Relaxed structures from a DFT study of an adlayer of atomic P on Ru(0001)

They can include metastable forms and reference structures, such as a clean host or a free molecule. Learned potentials proposed many of the starting structures, and made any amorphous part.

A slab (PRu64), relaxed in rev-vdW-DF2 with the first 32 atoms held:
65
Lattice="10.8425 0 0 -5.4212 9.3898 0 0 0 22.5" pbc="T T F"
Ru 0 1.565 6
Ru 2.711 1.565 6
Ru 5.421 1.565 6
Ru 8.132 1.565 6
Ru -1.355 3.912 6
Ru 1.355 3.912 6
Ru 4.066 3.912 6
Ru 6.777 3.912 6
Ru -2.711 6.26 6
Ru 0 6.26 6
Ru 2.711 6.26 6
Ru 5.421 6.26 6
Ru -4.066 8.607 6
Ru -1.355 8.607 6
Ru 1.355 8.607 6
Ru 4.066 8.607 6
Ru 1.355 0.783 8.138
Ru 4.066 0.783 8.138
Ru 6.777 0.783 8.138
Ru 9.487 0.783 8.138
Ru 0 3.13 8.138
Ru 2.711 3.13 8.138
Ru 5.421 3.13 8.138
Ru 8.132 3.13 8.138
Ru -1.355 5.477 8.138
Ru 1.355 5.477 8.138
Ru 4.066 5.477 8.138
Ru 6.777 5.477 8.138
Ru -2.711 7.825 8.138
Ru 0 7.825 8.138
Ru 2.711 7.825 8.138
Ru 5.421 7.825 8.138
Ru 0.012 1.561 10.271
Ru 2.718 1.561 10.254
Ru 5.422 1.565 10.273
Ru 8.14 1.562 10.269
Ru -1.357 3.913 10.274
Ru 1.365 3.904 10.271
Ru 4.071 3.905 10.27
Ru 6.79 3.911 10.275
Ru -2.703 6.249 10.275
Ru 0.007 6.254 10.269
Ru 2.716 6.255 10.268
Ru 5.427 6.256 10.266
Ru -4.057 8.607 10.269
Ru -1.355 8.606 10.273
Ru 1.361 8.604 10.267
Ru 4.073 8.605 10.268
Ru 6.772 0.784 12.333
Ru 9.497 0.782 12.335
Ru -0.025 3.145 12.329
Ru 5.456 3.147 12.331
Ru 8.133 3.112 12.331
Ru -1.339 5.485 12.331
Ru 1.36 5.469 12.335
Ru 4.067 5.473 12.334
Ru 6.769 5.482 12.33
Ru -2.708 7.786 12.331
Ru -0.004 7.828 12.333
Ru 2.714 7.823 12.327
Ru 5.426 7.826 12.334
Ru 1.25 0.718 12.395
Ru 4.171 0.722 12.391
Ru 2.713 3.253 12.395
P 2.711 1.565 13.961

A slab (PRu64), relaxed in rev-vdW-DF2 with the first 32 atoms held:
65
Lattice="10.8425 0 0 -5.4212 9.3898 0 0 0 22.5" pbc="T T F"
Ru 0 1.565 6
Ru 2.711 1.565 6
Ru 5.421 1.565 6
Ru 8.132 1.565 6
Ru -1.355 3.912 6
Ru 1.355 3.912 6
Ru 4.066 3.912 6
Ru 6.777 3.912 6
Ru -2.711 6.26 6
Ru 0 6.26 6
Ru 2.711 6.26 6
Ru 5.421 6.26 6
Ru -4.066 8.607 6
Ru -1.355 8.607 6
Ru 1.355 8.607 6
Ru 4.066 8.607 6
Ru 1.355 0.783 8.138
Ru 4.066 0.783 8.138
Ru 6.777 0.783 8.138
Ru 9.487 0.783 8.138
Ru 0 3.13 8.138
Ru 2.711 3.13 8.138
Ru 5.421 3.13 8.138
Ru 8.132 3.13 8.138
Ru -1.355 5.477 8.138
Ru 1.355 5.477 8.138
Ru 4.066 5.477 8.138
Ru 6.777 5.477 8.138
Ru -2.711 7.825 8.138
Ru 0 7.825 8.138
Ru 2.711 7.825 8.138
Ru 5.421 7.825 8.138
Ru -1.349 3.9 10.242
Ru -4.069 8.609 10.241
Ru 1.37 8.608 10.242
Ru 0.009 1.562 10.273
Ru 2.715 1.558 10.273
Ru 5.429 1.558 10.272
Ru 8.137 1.562 10.272
Ru 1.357 3.908 10.272
Ru 4.073 3.909 10.265
Ru 6.787 3.909 10.272
Ru -2.702 6.256 10.273
Ru 0.002 6.259 10.272
Ru 2.716 6.26 10.272
Ru 5.43 6.26 10.273
Ru -1.348 8.601 10.273
Ru 4.073 8.601 10.273
Ru 1.36 0.785 12.326
Ru 4.069 0.812 12.337
Ru 6.776 0.784 12.327
Ru 9.487 0.782 12.33
Ru 0.004 3.13 12.327
Ru 2.711 3.129 12.331
Ru 5.422 3.13 12.33
Ru 8.131 3.13 12.327
Ru 1.383 5.461 12.335
Ru 4.067 5.478 12.331
Ru 6.752 5.46 12.336
Ru 2.713 7.821 12.327
Ru 5.421 7.82 12.326
Ru -1.351 5.473 12.4
Ru -2.712 7.826 12.396
Ru 0.006 7.823 12.4
P -1.353 7.041 14.124

A slab (P4Ru64), relaxed in rev-vdW-DF2 with the first 32 atoms held:
68
Lattice="10.8425 0 0 -5.4212 9.3898 0 0 0 22.5" pbc="T T F"
Ru 0 1.565 6
Ru 2.711 1.565 6
Ru 5.421 1.565 6
Ru 8.132 1.565 6
Ru -1.355 3.912 6
Ru 1.355 3.912 6
Ru 4.066 3.912 6
Ru 6.777 3.912 6
Ru -2.711 6.26 6
Ru 0 6.26 6
Ru 2.711 6.26 6
Ru 5.421 6.26 6
Ru -4.066 8.607 6
Ru -1.355 8.607 6
Ru 1.355 8.607 6
Ru 4.066 8.607 6
Ru 1.355 0.783 8.138
Ru 4.066 0.783 8.138
Ru 6.777 0.783 8.138
Ru 9.487 0.783 8.138
Ru 0 3.13 8.138
Ru 2.711 3.13 8.138
Ru 5.421 3.13 8.138
Ru 8.132 3.13 8.138
Ru -1.355 5.477 8.138
Ru 1.355 5.477 8.138
Ru 4.066 5.477 8.138
Ru 6.777 5.477 8.138
Ru -2.711 7.825 8.138
Ru 0 7.825 8.138
Ru 2.711 7.825 8.138
Ru 5.421 7.825 8.138
Ru 0.006 1.562 10.278
Ru 2.717 1.561 10.27
Ru 5.427 1.562 10.278
Ru 8.139 1.561 10.27
Ru -1.356 3.913 10.273
Ru 1.362 3.909 10.278
Ru 4.065 3.913 10.273
Ru 6.783 3.909 10.277
Ru -2.705 6.257 10.278
Ru 0.007 6.256 10.27
Ru 2.717 6.257 10.278
Ru 5.428 6.256 10.27
Ru -4.067 8.608 10.273
Ru -1.349 8.604 10.278
Ru 1.355 8.608 10.273
Ru 4.072 8.604 10.278
Ru 0.004 3.128 12.324
Ru 5.425 3.128 12.324
Ru -2.707 7.823 12.324
Ru 2.714 7.823 12.324
Ru 1.284 0.742 12.389
Ru 4.147 0.736 12.39
Ru 6.705 0.742 12.389
Ru 9.568 0.736 12.39
Ru 2.71 3.213 12.389
Ru 8.131 3.213 12.389
Ru -1.427 5.436 12.389
Ru 1.436 5.431 12.39
Ru 3.994 5.436 12.389
Ru 6.857 5.431 12.39
Ru 0 7.908 12.389
Ru 5.421 7.907 12.389
P 2.711 1.565 14.022
P 8.132 1.565 14.022
P 0 6.26 14.022
P 5.421 6.26 14.022

A slab (P4Ru64), relaxed in rev-vdW-DF2 with the first 32 atoms held:
68
Lattice="10.8425 0 0 -5.4212 9.3898 0 0 0 22.5" pbc="T T F"
Ru 0 1.565 6
Ru 2.711 1.565 6
Ru 5.421 1.565 6
Ru 8.132 1.565 6
Ru -1.355 3.912 6
Ru 1.355 3.912 6
Ru 4.066 3.912 6
Ru 6.777 3.912 6
Ru -2.711 6.26 6
Ru 0 6.26 6
Ru 2.711 6.26 6
Ru 5.421 6.26 6
Ru -4.066 8.607 6
Ru -1.355 8.607 6
Ru 1.355 8.607 6
Ru 4.066 8.607 6
Ru 1.355 0.783 8.138
Ru 4.066 0.783 8.138
Ru 6.777 0.783 8.138
Ru 9.487 0.783 8.138
Ru 0 3.13 8.138
Ru 2.711 3.13 8.138
Ru 5.421 3.13 8.138
Ru 8.132 3.13 8.138
Ru -1.355 5.477 8.138
Ru 1.355 5.477 8.138
Ru 4.066 5.477 8.138
Ru 6.777 5.477 8.138
Ru -2.711 7.825 8.138
Ru 0 7.825 8.138
Ru 2.711 7.825 8.138
Ru 5.421 7.825 8.138
Ru -0.005 1.574 10.273
Ru 2.714 1.56 10.278
Ru 5.431 1.553 10.27
Ru 8.142 1.562 10.263
Ru -1.346 3.9 10.27
Ru 1.366 3.909 10.263
Ru 4.061 3.921 10.273
Ru 6.779 3.907 10.278
Ru 2.72 6.248 10.271
Ru -2.716 6.269 10.273
Ru 0.003 6.255 10.278
Ru 5.431 6.257 10.263
Ru -4.056 8.595 10.27
Ru -1.345 8.604 10.263
Ru 1.35 8.616 10.273
Ru 4.069 8.602 10.278
Ru 1.332 0.765 12.322
Ru 5.398 3.112 12.322
Ru -1.379 5.46 12.322
Ru 2.687 7.808 12.322
Ru 9.575 0.736 12.393
Ru 6.72 0.751 12.387
Ru 4.075 0.881 12.394
Ru -0.057 3.099 12.387
Ru 2.799 3.083 12.393
Ru 8.141 3.228 12.394
Ru 4.009 5.446 12.387
Ru 6.865 5.431 12.393
Ru 1.364 5.576 12.394
Ru -2.767 7.794 12.387
Ru 0.088 7.778 12.393
Ru 5.43 7.923 12.394
P 8.138 1.567 14.005
P 1.363 3.915 14.005
P 5.428 6.262 14.005
P -1.349 8.61 14.006

A slab (P4Ru64), relaxed in rev-vdW-DF2 with the first 32 atoms held:
68
Lattice="10.8425 0 0 -5.4212 9.3898 0 0 0 22.5" pbc="T T F"
Ru 0 1.565 6
Ru 2.711 1.565 6
Ru 5.421 1.565 6
Ru 8.132 1.565 6
Ru -1.355 3.912 6
Ru 1.355 3.912 6
Ru 4.066 3.912 6
Ru 6.777 3.912 6
Ru -2.711 6.26 6
Ru 0 6.26 6
Ru 2.711 6.26 6
Ru 5.421 6.26 6
Ru -4.066 8.607 6
Ru -1.355 8.607 6
Ru 1.355 8.607 6
Ru 4.066 8.607 6
Ru 1.355 0.783 8.138
Ru 4.066 0.783 8.138
Ru 6.777 0.783 8.138
Ru 9.487 0.783 8.138
Ru 0 3.13 8.138
Ru 2.711 3.13 8.138
Ru 5.421 3.13 8.138
Ru 8.132 3.13 8.138
Ru -1.355 5.477 8.138
Ru 1.355 5.477 8.138
Ru 4.066 5.477 8.138
Ru 6.777 5.477 8.138
Ru -2.711 7.825 8.138
Ru 0 7.825 8.138
Ru 2.711 7.825 8.138
Ru 5.421 7.825 8.138
Ru 4.073 3.906 10.247
Ru 0.008 1.558 10.265
Ru 2.72 1.56 10.261
Ru 5.425 1.562 10.269
Ru 8.135 1.562 10.271
Ru -1.356 3.925 10.26
Ru 1.36 3.903 10.277
Ru 6.782 3.916 10.274
Ru -2.714 6.244 10.285
Ru 5.432 6.248 10.273
Ru 0.009 6.257 10.271
Ru 2.711 6.267 10.276
Ru -4.059 8.61 10.259
Ru -1.351 8.603 10.28
Ru 1.354 8.598 10.28
Ru 4.076 8.604 10.271
Ru 6.773 0.757 12.33
Ru 9.496 0.786 12.329
Ru -0.022 3.109 12.319
Ru -2.716 7.818 12.323
Ru 2.724 7.851 12.329
Ru 1.263 0.736 12.382
Ru 4.149 0.736 12.394
Ru 5.381 3.087 12.385
Ru 8.217 3.085 12.378
Ru 2.722 3.218 12.39
Ru -1.409 5.449 12.386
Ru 1.43 5.423 12.385
Ru 3.996 5.448 12.387
Ru -0.004 7.919 12.392
Ru 5.424 7.904 12.375
Ru 6.809 5.491 12.476
P 2.688 1.549 14.002
P 0.011 6.267 14.012
P 6.819 3.72 14.064
P 5.276 6.387 14.078

A slab (P4Ru64), relaxed in rev-vdW-DF2 with the first 32 atoms held:
68
Lattice="10.8425 0 0 -5.4212 9.3898 0 0 0 22.5" pbc="T T F"
Ru 0 1.565 6
Ru 2.711 1.565 6
Ru 5.421 1.565 6
Ru 8.132 1.565 6
Ru -1.355 3.912 6
Ru 1.355 3.912 6
Ru 4.066 3.912 6
Ru 6.777 3.912 6
Ru -2.711 6.26 6
Ru 0 6.26 6
Ru 2.711 6.26 6
Ru 5.421 6.26 6
Ru -4.066 8.607 6
Ru -1.355 8.607 6
Ru 1.355 8.607 6
Ru 4.066 8.607 6
Ru 1.355 0.783 8.138
Ru 4.066 0.783 8.138
Ru 6.777 0.783 8.138
Ru 9.487 0.783 8.138
Ru 0 3.13 8.138
Ru 2.711 3.13 8.138
Ru 5.421 3.13 8.138
Ru 8.132 3.13 8.138
Ru -1.355 5.477 8.138
Ru 1.355 5.477 8.138
Ru 4.066 5.477 8.138
Ru 6.777 5.477 8.138
Ru -2.711 7.825 8.138
Ru 0 7.825 8.138
Ru 2.711 7.825 8.138
Ru 5.421 7.825 8.138
Ru 2.723 6.263 10.244
Ru 0.018 1.568 10.261
Ru 2.707 1.571 10.279
Ru 5.432 1.56 10.261
Ru 8.141 1.559 10.267
Ru -1.356 3.917 10.265
Ru 1.365 3.897 10.272
Ru 4.055 3.907 10.279
Ru 6.781 3.91 10.27
Ru -2.714 6.259 10.28
Ru 0.012 6.254 10.265
Ru 5.426 6.255 10.263
Ru -4.06 8.594 10.272
Ru -1.34 8.607 10.276
Ru 1.357 8.605 10.251
Ru 4.066 8.601 10.268
Ru 9.525 0.792 12.327
Ru 5.438 3.112 12.325
Ru 8.119 3.121 12.336
Ru -1.37 5.503 12.332
Ru -2.679 7.812 12.329
Ru 1.284 0.72 12.394
Ru 4.121 0.752 12.369
Ru 6.781 0.901 12.384
Ru -0.092 3.095 12.388
Ru 6.872 5.413 12.384
Ru 1.367 5.526 12.367
Ru 4.01 5.452 12.383
Ru -0.091 7.763 12.392
Ru 2.762 7.787 12.382
Ru 5.403 7.919 12.393
Ru 2.733 3.155 12.472
P 5.455 6.25 13.995
P 1.339 8.632 13.978
P 2.74 1.391 14.065
P 1.19 4.019 14.066

A slab (P6Ru64), relaxed in rev-vdW-DF2 with the first 32 atoms held:
70
Lattice="10.8425 0 0 -5.4212 9.3898 0 0 0 22.5" pbc="T T F"
Ru 0 1.565 6
Ru 2.711 1.565 6
Ru 5.421 1.565 6
Ru 8.132 1.565 6
Ru -1.355 3.912 6
Ru 1.355 3.912 6
Ru 4.066 3.912 6
Ru 6.777 3.912 6
Ru -2.711 6.26 6
Ru 0 6.26 6
Ru 2.711 6.26 6
Ru 5.421 6.26 6
Ru -4.066 8.607 6
Ru -1.355 8.607 6
Ru 1.355 8.607 6
Ru 4.066 8.607 6
Ru 1.355 0.783 8.138
Ru 4.066 0.783 8.138
Ru 6.777 0.783 8.138
Ru 9.487 0.783 8.138
Ru 0 3.13 8.138
Ru 2.711 3.13 8.138
Ru 5.421 3.13 8.138
Ru 8.132 3.13 8.138
Ru -1.355 5.477 8.138
Ru 1.355 5.477 8.138
Ru 4.066 5.477 8.138
Ru 6.777 5.477 8.138
Ru -2.711 7.825 8.138
Ru 0 7.825 8.138
Ru 2.711 7.825 8.138
Ru 5.421 7.825 8.138
Ru -1.358 3.907 10.247
Ru 2.721 6.251 10.247
Ru -1.347 8.609 10.247
Ru 0.015 1.572 10.259
Ru 2.711 1.567 10.273
Ru 5.445 1.562 10.264
Ru 8.139 1.553 10.275
Ru 1.367 3.899 10.271
Ru 4.06 3.896 10.261
Ru 6.776 3.923 10.261
Ru -2.715 6.258 10.272
Ru 0.009 6.257 10.262
Ru 5.437 6.259 10.272
Ru -4.054 8.592 10.255
Ru 1.365 8.613 10.271
Ru 4.058 8.605 10.262
Ru 5.425 3.127 12.318
Ru 1.306 0.716 12.388
Ru 4.118 0.758 12.365
Ru 9.571 0.769 12.389
Ru -0.051 3.12 12.383
Ru 8.129 3.181 12.367
Ru 4.027 5.447 12.363
Ru -1.314 5.452 12.37
Ru 1.364 5.519 12.368
Ru -0.037 7.802 12.368
Ru 2.749 7.775 12.388
Ru -2.683 7.877 12.385
Ru 5.398 7.899 12.386
Ru 6.746 0.797 12.465
Ru 2.742 3.154 12.467
Ru 6.785 5.435 12.465
P 2.751 1.396 14.075
P 8.263 1.682 14.079
P 1.232 4.016 14.079
P -2.554 6.312 14.076
P 5.26 6.31 14.076
P 1.327 8.448 14.075

A slab (P6Ru64), relaxed in rev-vdW-DF2 with the first 32 atoms held:
70
Lattice="10.8425 0 0 -5.4212 9.3898 0 0 0 22.5" pbc="T T F"
Ru 0 1.565 6
Ru 2.711 1.565 6
Ru 5.421 1.565 6
Ru 8.132 1.565 6
Ru -1.355 3.912 6
Ru 1.355 3.912 6
Ru 4.066 3.912 6
Ru 6.777 3.912 6
Ru -2.711 6.26 6
Ru 0 6.26 6
Ru 2.711 6.26 6
Ru 5.421 6.26 6
Ru -4.066 8.607 6
Ru -1.355 8.607 6
Ru 1.355 8.607 6
Ru 4.066 8.607 6
Ru 1.355 0.783 8.138
Ru 4.066 0.783 8.138
Ru 6.777 0.783 8.138
Ru 9.487 0.783 8.138
Ru 0 3.13 8.138
Ru 2.711 3.13 8.138
Ru 5.421 3.13 8.138
Ru 8.132 3.13 8.138
Ru -1.355 5.477 8.138
Ru 1.355 5.477 8.138
Ru 4.066 5.477 8.138
Ru 6.777 5.477 8.138
Ru -2.711 7.825 8.138
Ru 0 7.825 8.138
Ru 2.711 7.825 8.138
Ru 5.421 7.825 8.138
Ru 5.432 1.558 10.221
Ru -2.718 6.249 10.223
Ru 4.078 8.616 10.248
Ru 0.003 1.562 10.25
Ru 2.705 1.56 10.283
Ru 8.142 1.558 10.269
Ru -1.341 3.919 10.254
Ru 1.354 3.897 10.263
Ru 4.088 3.911 10.259
Ru 6.773 3.916 10.269
Ru 5.434 6.246 10.268
Ru 0.006 6.266 10.273
Ru 2.71 6.269 10.25
Ru -4.057 8.613 10.259
Ru -1.339 8.6 10.279
Ru 1.352 8.6 10.282
Ru 2.755 3.163 12.321
Ru 4.041 0.805 12.387
Ru 6.775 0.831 12.37
Ru 9.448 0.75 12.391
Ru 5.355 3.06 12.383
Ru 8.175 3.108 12.37
Ru -0.004 3.198 12.392
Ru 1.409 5.41 12.382
Ru 3.981 5.449 12.381
Ru -1.404 5.457 12.365
Ru -2.717 7.837 12.372
Ru 2.773 7.822 12.381
Ru 5.406 7.848 12.356
Ru 1.402 0.735 12.462
Ru 6.812 5.499 12.466
Ru -0.002 7.817 12.491
P -0.078 1.619 14.047
P 6.79 3.735 14.061
P -0.019 6.036 14.082
P 5.272 6.359 14.074
P 1.507 8.72 14.079
P -2.568 9.304 14.158

A slab (P6Ru64), relaxed in rev-vdW-DF2 with the first 32 atoms held:
70
Lattice="10.8425 0 0 -5.4212 9.3898 0 0 0 22.5" pbc="T T F"
Ru 0 1.565 6
Ru 2.711 1.565 6
Ru 5.421 1.565 6
Ru 8.132 1.565 6
Ru -1.355 3.912 6
Ru 1.355 3.912 6
Ru 4.066 3.912 6
Ru 6.777 3.912 6
Ru -2.711 6.26 6
Ru 0 6.26 6
Ru 2.711 6.26 6
Ru 5.421 6.26 6
Ru -4.066 8.607 6
Ru -1.355 8.607 6
Ru 1.355 8.607 6
Ru 4.066 8.607 6
Ru 1.355 0.783 8.138
Ru 4.066 0.783 8.138
Ru 6.777 0.783 8.138
Ru 9.487 0.783 8.138
Ru 0 3.13 8.138
Ru 2.711 3.13 8.138
Ru 5.421 3.13 8.138
Ru 8.132 3.13 8.138
Ru -1.355 5.477 8.138
Ru 1.355 5.477 8.138
Ru 4.066 5.477 8.138
Ru 6.777 5.477 8.138
Ru -2.711 7.825 8.138
Ru 0 7.825 8.138
Ru 2.711 7.825 8.138
Ru 5.421 7.825 8.138
Ru 0.01 1.558 10.238
Ru -1.357 3.92 10.241
Ru 4.066 3.906 10.218
Ru 2.724 6.263 10.238
Ru -4.047 8.598 10.245
Ru -1.342 8.602 10.234
Ru 2.713 1.563 10.268
Ru 5.43 1.558 10.27
Ru 8.135 1.552 10.279
Ru 1.357 3.896 10.272
Ru 6.79 3.925 10.277
Ru 5.431 6.249 10.269
Ru -2.719 6.256 10.26
Ru 0.009 6.263 10.285
Ru 1.359 8.595 10.255
Ru 4.052 8.604 10.268
Ru 9.537 0.801 12.322
Ru 1.273 0.729 12.375
Ru 4.089 0.74 12.375
Ru -0.05 3.133 12.369
Ru 5.44 3.116 12.367
Ru 8.127 3.083 12.382
Ru 2.752 3.211 12.384
Ru 1.358 5.441 12.393
Ru 3.998 5.43 12.363
Ru -1.308 5.457 12.443
Ru -0.056 7.832 12.386
Ru 2.773 7.778 12.397
Ru -2.682 7.856 12.379
Ru 5.402 7.915 12.381
Ru 6.767 0.851 12.456
Ru 6.762 5.479 12.488
P 2.686 1.55 14
P 1.363 8.525 14.04
P -2.644 6.363 14.118
P 5.181 6.363 14.076
P 6.773 2.506 14.162
P 0.111 4.599 14.151

A slab (P6Ru64), relaxed in rev-vdW-DF2 with the first 32 atoms held:
70
Lattice="10.8425 0 0 -5.4212 9.3898 0 0 0 22.5" pbc="T T F"
Ru 0 1.565 6
Ru 2.711 1.565 6
Ru 5.421 1.565 6
Ru 8.132 1.565 6
Ru -1.355 3.912 6
Ru 1.355 3.912 6
Ru 4.066 3.912 6
Ru 6.777 3.912 6
Ru -2.711 6.26 6
Ru 0 6.26 6
Ru 2.711 6.26 6
Ru 5.421 6.26 6
Ru -4.066 8.607 6
Ru -1.355 8.607 6
Ru 1.355 8.607 6
Ru 4.066 8.607 6
Ru 1.355 0.783 8.138
Ru 4.066 0.783 8.138
Ru 6.777 0.783 8.138
Ru 9.487 0.783 8.138
Ru 0 3.13 8.138
Ru 2.711 3.13 8.138
Ru 5.421 3.13 8.138
Ru 8.132 3.13 8.138
Ru -1.355 5.477 8.138
Ru 1.355 5.477 8.138
Ru 4.066 5.477 8.138
Ru 6.777 5.477 8.138
Ru -2.711 7.825 8.138
Ru 0 7.825 8.138
Ru 2.711 7.825 8.138
Ru 5.421 7.825 8.138
Ru 0.01 1.563 10.225
Ru 5.42 1.561 10.229
Ru 5.435 6.249 10.235
Ru -0.007 6.252 10.233
Ru 2.715 6.269 10.239
Ru 8.138 1.544 10.262
Ru 2.713 1.578 10.287
Ru -1.348 3.917 10.273
Ru 1.367 3.905 10.27
Ru 4.064 3.906 10.271
Ru 6.781 3.918 10.274
Ru -2.706 6.257 10.25
Ru -4.054 8.595 10.281
Ru -1.354 8.594 10.278
Ru 1.369 8.61 10.27
Ru 4.063 8.61 10.272
Ru 8.135 3.09 12.325
Ru 1.369 0.763 12.38
Ru 4.052 0.763 12.377
Ru 6.757 0.873 12.382
Ru 9.512 0.874 12.384
Ru -0.064 3.096 12.372
Ru 5.485 3.099 12.373
Ru -1.29 5.453 12.393
Ru 1.338 5.532 12.369
Ru 4.084 5.53 12.369
Ru 6.712 5.451 12.393
Ru -0.013 7.79 12.36
Ru 5.438 7.788 12.363
Ru 2.714 3.138 12.488
Ru 2.71 7.788 12.462
Ru -2.706 7.89 12.476
P -2.711 6.151 14.042
P 1.166 4 14.076
P 4.263 4.004 14.081
P 1.206 8.678 14.072
P 4.216 8.675 14.07
P 2.711 0.164 14.166

A slab (P8Ru64), relaxed in rev-vdW-DF2 with the first 32 atoms held:
72
Lattice="10.8425 0 0 -5.4212 9.3898 0 0 0 22.5" pbc="T T F"
Ru 0 1.565 6
Ru 2.711 1.565 6
Ru 5.421 1.565 6
Ru 8.132 1.565 6
Ru -1.355 3.912 6
Ru 1.355 3.912 6
Ru 4.066 3.912 6
Ru 6.777 3.912 6
Ru -2.711 6.26 6
Ru 0 6.26 6
Ru 2.711 6.26 6
Ru 5.421 6.26 6
Ru -4.066 8.607 6
Ru -1.355 8.607 6
Ru 1.355 8.607 6
Ru 4.066 8.607 6
Ru 1.355 0.783 8.138
Ru 4.066 0.783 8.138
Ru 6.777 0.783 8.138
Ru 9.487 0.783 8.138
Ru 0 3.13 8.138
Ru 2.711 3.13 8.138
Ru 5.421 3.13 8.138
Ru 8.132 3.13 8.138
Ru -1.355 5.477 8.138
Ru 1.355 5.477 8.138
Ru 4.066 5.477 8.138
Ru 6.777 5.477 8.138
Ru -2.711 7.825 8.138
Ru 0 7.825 8.138
Ru 2.711 7.825 8.138
Ru 5.421 7.825 8.138
Ru 0.003 1.564 10.24
Ru 5.435 1.562 10.237
Ru 8.129 1.559 10.243
Ru -1.333 3.914 10.25
Ru 4.086 3.912 10.236
Ru -2.712 6.25 10.226
Ru 2.708 6.253 10.25
Ru 4.076 8.615 10.233
Ru 2.71 1.568 10.269
Ru 1.354 3.898 10.271
Ru 6.779 3.918 10.258
Ru 5.43 6.25 10.253
Ru 0.001 6.252 10.265
Ru -4.06 8.606 10.252
Ru -1.338 8.606 10.271
Ru 1.352 8.604 10.253
Ru 4.027 0.772 12.45
Ru 6.79 0.797 12.44
Ru 9.457 0.763 12.359
Ru 2.763 3.144 12.369
Ru 5.412 3.137 12.432
Ru 8.172 3.121 12.362
Ru -1.388 5.468 12.368
Ru 1.377 5.48 12.439
Ru 4.027 5.462 12.37
Ru 6.802 5.509 12.435
Ru -2.695 7.841 12.355
Ru 0.008 7.818 12.45
Ru 2.752 7.817 12.358
Ru 5.4 7.853 12.352
Ru 1.372 0.73 12.457
Ru -0.015 3.126 12.457
P -0.144 1.466 14.131
P 1.519 3.882 14.144
P 6.97 3.919 14.13
P -0.153 6.201 14.146
P 5.27 6.368 14.084
P 1.543 8.578 14.135
P 5.367 1.601 14.184
P -2.721 9.247 14.182

A slab (P8Ru64), relaxed in rev-vdW-DF2 with the first 32 atoms held:
72
Lattice="10.8425 0 0 -5.4212 9.3898 0 0 0 22.5" pbc="T T F"
Ru 0 1.565 6
Ru 2.711 1.565 6
Ru 5.421 1.565 6
Ru 8.132 1.565 6
Ru -1.355 3.912 6
Ru 1.355 3.912 6
Ru 4.066 3.912 6
Ru 6.777 3.912 6
Ru -2.711 6.26 6
Ru 0 6.26 6
Ru 2.711 6.26 6
Ru 5.421 6.26 6
Ru -4.066 8.607 6
Ru -1.355 8.607 6
Ru 1.355 8.607 6
Ru 4.066 8.607 6
Ru 1.355 0.783 8.138
Ru 4.066 0.783 8.138
Ru 6.777 0.783 8.138
Ru 9.487 0.783 8.138
Ru 0 3.13 8.138
Ru 2.711 3.13 8.138
Ru 5.421 3.13 8.138
Ru 8.132 3.13 8.138
Ru -1.355 5.477 8.138
Ru 1.355 5.477 8.138
Ru 4.066 5.477 8.138
Ru 6.777 5.477 8.138
Ru -2.711 7.825 8.138
Ru 0 7.825 8.138
Ru 2.711 7.825 8.138
Ru 5.421 7.825 8.138
Ru 0.006 1.575 10.227
Ru 5.427 1.575 10.226
Ru -1.336 3.916 10.249
Ru 4.085 3.916 10.249
Ru 0.006 6.27 10.226
Ru 5.427 6.269 10.226
Ru -1.336 8.611 10.249
Ru 4.085 8.611 10.249
Ru 2.717 1.557 10.251
Ru 8.138 1.557 10.251
Ru 1.346 3.916 10.254
Ru 6.767 3.917 10.253
Ru -2.705 6.252 10.251
Ru 2.716 6.252 10.251
Ru -4.075 8.612 10.253
Ru 1.346 8.611 10.254
Ru 1.387 0.758 12.448
Ru 4.038 0.754 12.445
Ru 6.807 0.757 12.449
Ru 9.459 0.754 12.445
Ru 5.42 3.149 12.381
Ru -0.001 3.152 12.382
Ru 2.717 3.171 12.351
Ru 8.138 3.172 12.35
Ru -1.383 5.449 12.446
Ru 4.039 5.45 12.445
Ru 1.386 5.452 12.45
Ru 6.807 5.453 12.449
Ru -0.001 7.846 12.382
Ru 5.42 7.843 12.381
Ru -2.705 7.866 12.35
Ru 2.717 7.867 12.35
P 0.001 1.677 14.115
P 5.422 1.678 14.117
P 0.001 6.372 14.116
P 5.421 6.373 14.117
P 2.714 4.591 14.187
P 8.132 4.591 14.187
P -2.709 9.286 14.187
P 2.711 9.286 14.187

A slab (P8Ru64), relaxed in rev-vdW-DF2 with the first 32 atoms held:
72
Lattice="10.8425 0 0 -5.4212 9.3898 0 0 0 22.5" pbc="T T F"
Ru 0 1.565 6
Ru 2.711 1.565 6
Ru 5.421 1.565 6
Ru 8.132 1.565 6
Ru -1.355 3.912 6
Ru 1.355 3.912 6
Ru 4.066 3.912 6
Ru 6.777 3.912 6
Ru -2.711 6.26 6
Ru 0 6.26 6
Ru 2.711 6.26 6
Ru 5.421 6.26 6
Ru -4.066 8.607 6
Ru -1.355 8.607 6
Ru 1.355 8.607 6
Ru 4.066 8.607 6
Ru 1.355 0.783 8.138
Ru 4.066 0.783 8.138
Ru 6.777 0.783 8.138
Ru 9.487 0.783 8.138
Ru 0 3.13 8.138
Ru 2.711 3.13 8.138
Ru 5.421 3.13 8.138
Ru 8.132 3.13 8.138
Ru -1.355 5.477 8.138
Ru 1.355 5.477 8.138
Ru 4.066 5.477 8.138
Ru 6.777 5.477 8.138
Ru -2.711 7.825 8.138
Ru 0 7.825 8.138
Ru 2.711 7.825 8.138
Ru 5.421 7.825 8.138
Ru 0.007 1.562 10.242
Ru 5.424 1.555 10.248
Ru 6.776 3.906 10.246
Ru 2.715 6.258 10.225
Ru 5.428 6.251 10.225
Ru -4.043 8.605 10.236
Ru 8.139 1.548 10.264
Ru 2.704 1.578 10.283
Ru -1.348 3.914 10.253
Ru 1.376 3.904 10.28
Ru 4.055 3.903 10.268
Ru -2.701 6.25 10.254
Ru -0.002 6.262 10.251
Ru -1.361 8.595 10.267
Ru 1.378 8.625 10.263
Ru 4.064 8.614 10.254
Ru 1.342 5.527 12.349
Ru 5.452 7.812 12.327
Ru 1.341 0.751 12.374
Ru 4.079 0.78 12.419
Ru -0.037 3.123 12.366
Ru 5.466 3.115 12.366
Ru 8.135 3.159 12.352
Ru -1.305 5.435 12.391
Ru 6.727 5.446 12.358
Ru 4.096 5.527 12.351
Ru -2.735 7.819 12.439
Ru 0.009 7.807 12.417
Ru 2.726 7.778 12.442
Ru 6.761 0.803 12.478
Ru 9.538 0.808 12.453
Ru 2.714 3.151 12.614
P 8.174 1.759 14.141
P 1.052 4.124 14.123
P 4.372 4.098 14.115
P -2.751 6.056 14.072
P 4.27 8.521 14.129
P 2.59 1.404 14.184
P 1.37 8.53 14.191
P -1.381 8.592 14.192
